Relaxed structures: amorphous Zr80Al20 oxide

A learned potential made each cell by melting and quenching, and DFT then relaxed it at 0 K.

A cell of the glass, with its volume free (Al6O63Zr27), relaxed in r2SCAN+rVV10:
96
Lattice="10.4988 0 0 0 10.4988 0 0 0 10.4988" pbc="T T T"
O 4.972 7.937 0.007
O 6.03 5.555 0.184
O 0.37 6.918 0.27
O 6.859 0.376 0.448
O 9.444 1.101 0.643
O 1.327 1.859 0.6
O 7.811 8.275 0.589
O 1.47 9.598 0.74
O 3.571 4.772 1.11
O 2.804 7.293 1.11
Zr 8.874 6.617 1.182
O 0.925 4.451 1.316
Zr 5.213 1.281 1.537
Zr 9.956 2.95 1.486
Zr 4.83 6.559 1.546
Zr 9.04 9.781 1.474
Al 1.164 8.025 1.613
O 3.737 10.116 1.574
O 8.765 4.611 1.725
Zr 1.857 0.649 2.175
O 9.954 8.072 2.154
O 3.447 2.079 2.525
O 6.465 2.49 2.487
O 5.517 8.157 2.645
Zr 2.423 3.864 2.707
O 5.698 5.142 2.757
O 7.777 9.99 2.97
O 0.148 10.333 2.955
O 0.884 2.481 3.054
O 7.835 6.645 3.054
O 8.85 2.505 3.293
Zr 7.56 4.498 3.302
O 1.897 8.29 3.264
Zr 3.927 9.057 3.55
O 5.218 0.394 3.585
O 3.791 6.546 3.797
Zr 7.264 1.278 4.121
O 1.308 4.914 4.087
O 2.565 0.181 4.159
Zr 6.991 8.431 4.163
O 3.79 3.841 4.295
Al 4.855 5.189 4.291
O 9.074 4.642 4.694
Zr 1.994 6.598 4.834
Zr 0.8 9.536 4.839
Zr 3.879 1.811 4.942
Zr 10.347 2.85 4.974
O 0.151 7.442 5.009
O 5.875 2.274 5.193
O 5.154 8.682 5.163
O 6.27 4.957 5.261
O 10.376 0.806 5.375
O 7.514 10.151 5.401
O 1.972 2.501 5.613
O 7.768 7.518 5.709
O 2.574 8.593 5.691
O 8.31 2.202 5.898
Zr 9.159 6.249 5.924
Al 4.077 9.121 6.514
O 4.135 0.384 6.618
O 2.745 5.732 6.583
Zr 6.554 3.524 6.741
O 0.159 3.883 6.746
Zr 8.855 0.253 6.768
O 10.277 9.256 6.857
O 4.243 3.064 6.953
Zr 2.206 3.648 7.283
O 8.123 4.844 7.297
O 10.183 6.485 7.702
O 4.279 8.088 7.885
Al 3.427 6.572 7.982
O 6.472 1.974 8.172
O 9.71 1.412 8.35
Zr 4.379 1.507 8.374
O 7.672 10.223 8.408
O 2.364 1.975 8.522
O 5.962 4.486 8.501
O 6.904 7.404 8.49
Zr 9.684 4.514 8.57
Zr 0.328 8.223 8.58
O 1.873 9.766 8.692
O 1.14 4.385 9.032
O 2.158 7.256 9.033
O 3.604 5.176 9.075
Al 6.993 5.795 9.092
O 4.676 10.298 9.439
Zr 0.727 0.731 9.531
Zr 7.899 1.476 9.566
Zr 6.526 8.933 9.564
O 8.621 5.812 9.791
O 9.892 9.485 9.767
O 8.91 3.231 9.998
Al 4.897 4.318 10.001
Zr 3.263 8.96 10.12
O 4.827 2.555 10.329
Zr 1.967 5.57 10.448

A cell of the glass, with its volume free (Al6O65Zr28), relaxed in r2SCAN+rVV10:
99
Lattice="10.6996 0 0 0 10.6996 0 0 0 10.6996" pbc="T T T"
Al 9.778 10.621 0.51
O 3.975 4.247 0.642
Al 8.461 4.486 0.648
Zr 3.14 7.833 0.561
O 8.008 10.63 0.59
Al 1.65 1.586 0.657
O 0.903 5.76 1.019
O 5.781 2.141 1.134
O 6.569 4.985 1.34
O 7.002 8.304 1.355
O 8.826 6.041 1.504
Zr 4.348 0.398 1.554
O 1.353 3.006 1.62
O 9.975 9.131 1.595
O 2.186 0.308 1.735
O 8.887 3.236 1.762
O 4.118 9.097 1.881
Zr 2.478 4.723 2.023
Zr 10.463 7.145 1.997
O 3.266 6.545 2.153
O 1.613 8.376 2.177
O 9.758 0.67 2.397
Zr 7.016 6.712 2.595
Zr 8.024 9.871 2.622
O 6.166 10.646 2.64
Zr 5.733 3.433 2.663
Zr 10.356 2.732 3.011
Zr 0.788 10.178 3.018
O 4.236 1.65 3.208
O 4.017 4.201 3.513
O 8.482 7.875 3.481
Zr 3.414 8.233 3.598
O 5.271 7.074 3.662
O 1.07 1.423 3.837
O 1.334 4.211 3.825
O 0.149 6.756 3.868
O 6.765 5.056 3.956
O 6.738 2.467 4.096
O 2.251 9.738 4.436
Zr 2.762 2.509 4.539
Zr 5.801 0.584 4.563
O 7.83 10.58 4.585
O 9.534 3.52 4.678
O 10.427 9.439 4.718
O 4.771 9.46 4.675
Al 9.659 7.826 4.911
O 2.81 6.7 4.989
Zr 4.723 5.689 5.125
Zr 7.713 3.886 5.392
Zr 1.112 5.643 5.437
O 4.461 1.833 5.676
O 2.775 4.125 5.972
O 1.785 1.685 6.139
O 10.052 6.571 6.129
O 8.311 8.247 6.096
O 5.719 4.313 6.182
Zr 1.265 10.317 6.214
O 5.232 6.996 6.51
Zr 8.209 10.172 6.609
O 6.21 10.6 6.557
Zr 4.977 8.955 6.671
O 7.42 2.49 6.913
O 3.348 10.088 7.021
O 10.019 0.162 7.052
O 1.135 8.508 7.061
O 8.282 4.952 7.209
Zr 5.283 2.682 7.283
Zr 1.717 3.13 7.535
O 0.902 5.06 7.478
Zr 8.604 6.969 7.748
O 10.556 2.547 8.098
O 3.407 2.205 8.235
O 1.44 0.194 8.393
Zr 8.724 3.335 8.446
O 7.702 8.931 8.398
O 4.955 9.06 8.697
Al 10.396 0.806 8.771
O 5.628 1.321 8.788
Zr 3.698 0.114 8.923
O 4.815 4.124 8.858
O 10.18 7.152 8.956
Zr 0.98 8.789 8.97
O 8.571 1.355 9.094
O 7.157 6.55 9.368
Zr 0.692 5.49 9.52
O 1.95 3.853 9.564
O 10.098 9.829 9.632
O 1.982 7.08 9.72
Al 3.585 3.233 9.866
O 9.616 4.58 9.935
O 7.319 3.602 10.022
Zr 6.467 8.594 10.004
Zr 5.76 5.299 10.149
O 2.658 9.517 10.15
Zr 6.898 1.365 10.328
O 0.143 1.234 10.583
O 3.297 1.61 10.636
O 4.931 7.117 10.574
O 5.461 10.441 10.644

A cell of the glass, with its volume free (Al8O68Zr28), relaxed in r2SCAN+rVV10:
104
Lattice="10.7984 0 0 0 10.7984 0 0 0 10.7984" pbc="T T T"
Zr 3.118 7.052 0.1
O 4.539 8.756 0.071
O 8.097 5.155 0.385
O 4.004 3.067 0.456
O 8.398 10.657 0.54
Zr 7.206 3.336 0.694
O 6.905 7.298 0.724
O 0.347 0.328 0.861
O 6.129 1.571 1.042
O 3.288 0.215 1.084
Zr 0.555 4.609 1.139
O 2.482 5.219 1.3
Zr 8.934 6.896 1.352
O 8.686 2.285 1.724
O 10.603 8.187 1.717
O 6.139 9.788 1.927
Zr 4.124 9.411 2.131
O 0.565 2.823 2.222
O 3.279 7.577 2.221
Zr 7.457 0.546 2.314
Zr 1.806 1.074 2.301
O 6.012 4.072 2.275
Zr 3.904 4.09 2.356
O 10.123 5.414 2.469
O 8.308 8.533 2.733
O 3.223 2.452 2.896
O 1.375 9.91 3.046
O 9.294 0.325 3.286
Zr 10.2 9.265 3.37
O 7.938 6.074 3.499
Zr 9.929 2.292 3.607
Al 6.66 4.855 3.722
O 5.406 6.244 3.728
O 3.655 10.776 3.67
O 6.532 1.383 3.972
Zr 6.809 7.882 4.003
O 2.918 4.93 4.06
O 4.861 8.691 4.1
O 1.008 1.337 4.187
O 8.189 3.513 4.211
Al 9.57 5.566 4.209
Zr 3.481 7.011 4.356
O 10.196 7.318 4.407
O 10.745 4.097 4.649
O 7.136 9.697 5.037
Zr 1.996 10.548 5.048
Zr 5.303 0.056 5.081
O 5.925 4.156 5.234
Al 1.651 4.34 5.188
Al 6.999 2.659 5.329
O 10.781 9.799 5.338
O 2.202 8.442 5.422
O 9.682 1.661 5.691
O 1.461 5.997 5.873
O 3.595 0.791 5.976
O 9.169 5.421 6.006
O 7.264 7.317 5.953
Zr 0.257 7.847 6.124
O 4.155 6.534 6.171
O 6.033 1.563 6.361
O 1.571 3.138 6.495
Al 5.113 5.094 6.504
Zr 9.867 3.477 6.608
O 5.348 9.727 6.94
O 7.867 3.146 7.005
Al 7.856 6.001 6.978
Zr 7.371 9.118 7.046
O 1.353 0.288 7.053
O 9.42 8.866 7.101
Zr 10.089 0.151 7.151
O 3.788 4.446 7.479
Zr 2.778 1.658 7.573
O 7.998 0.212 7.662
O 6.322 5.534 7.674
Zr 2.525 6.233 7.656
O 0.604 7.217 8.068
Zr 6.793 1.794 8.25
O 10.366 2.082 8.247
O 10.751 4.654 8.176
O 8.575 6.277 8.557
O 3.444 7.685 8.606
O 4.758 2.219 8.721
Zr 4.526 9.33 8.765
O 6.57 8.278 8.9
O 3.349 0.12 9.012
Al 0.65 3.299 8.998
Al 10.282 6.17 8.983
O 2.286 2.797 9.217
O 10.27 10.544 9.241
Zr 4.052 4.127 9.538
O 2.356 5.456 9.53
O 5.987 10.787 9.657
O 6.206 4.012 9.811
Zr 6.788 6.041 9.793
O 8.018 2.21 9.856
O 4.774 5.96 10.312
Zr 9.731 1.333 10.445
O 8.991 8.249 10.506
O 1.759 8.424 10.502
Zr 4.498 1.157 10.594
O 10.741 3.188 10.583
O 10.558 6.072 10.719
Zr 0.047 9.244 10.761
Zr 7.066 9.184 10.77
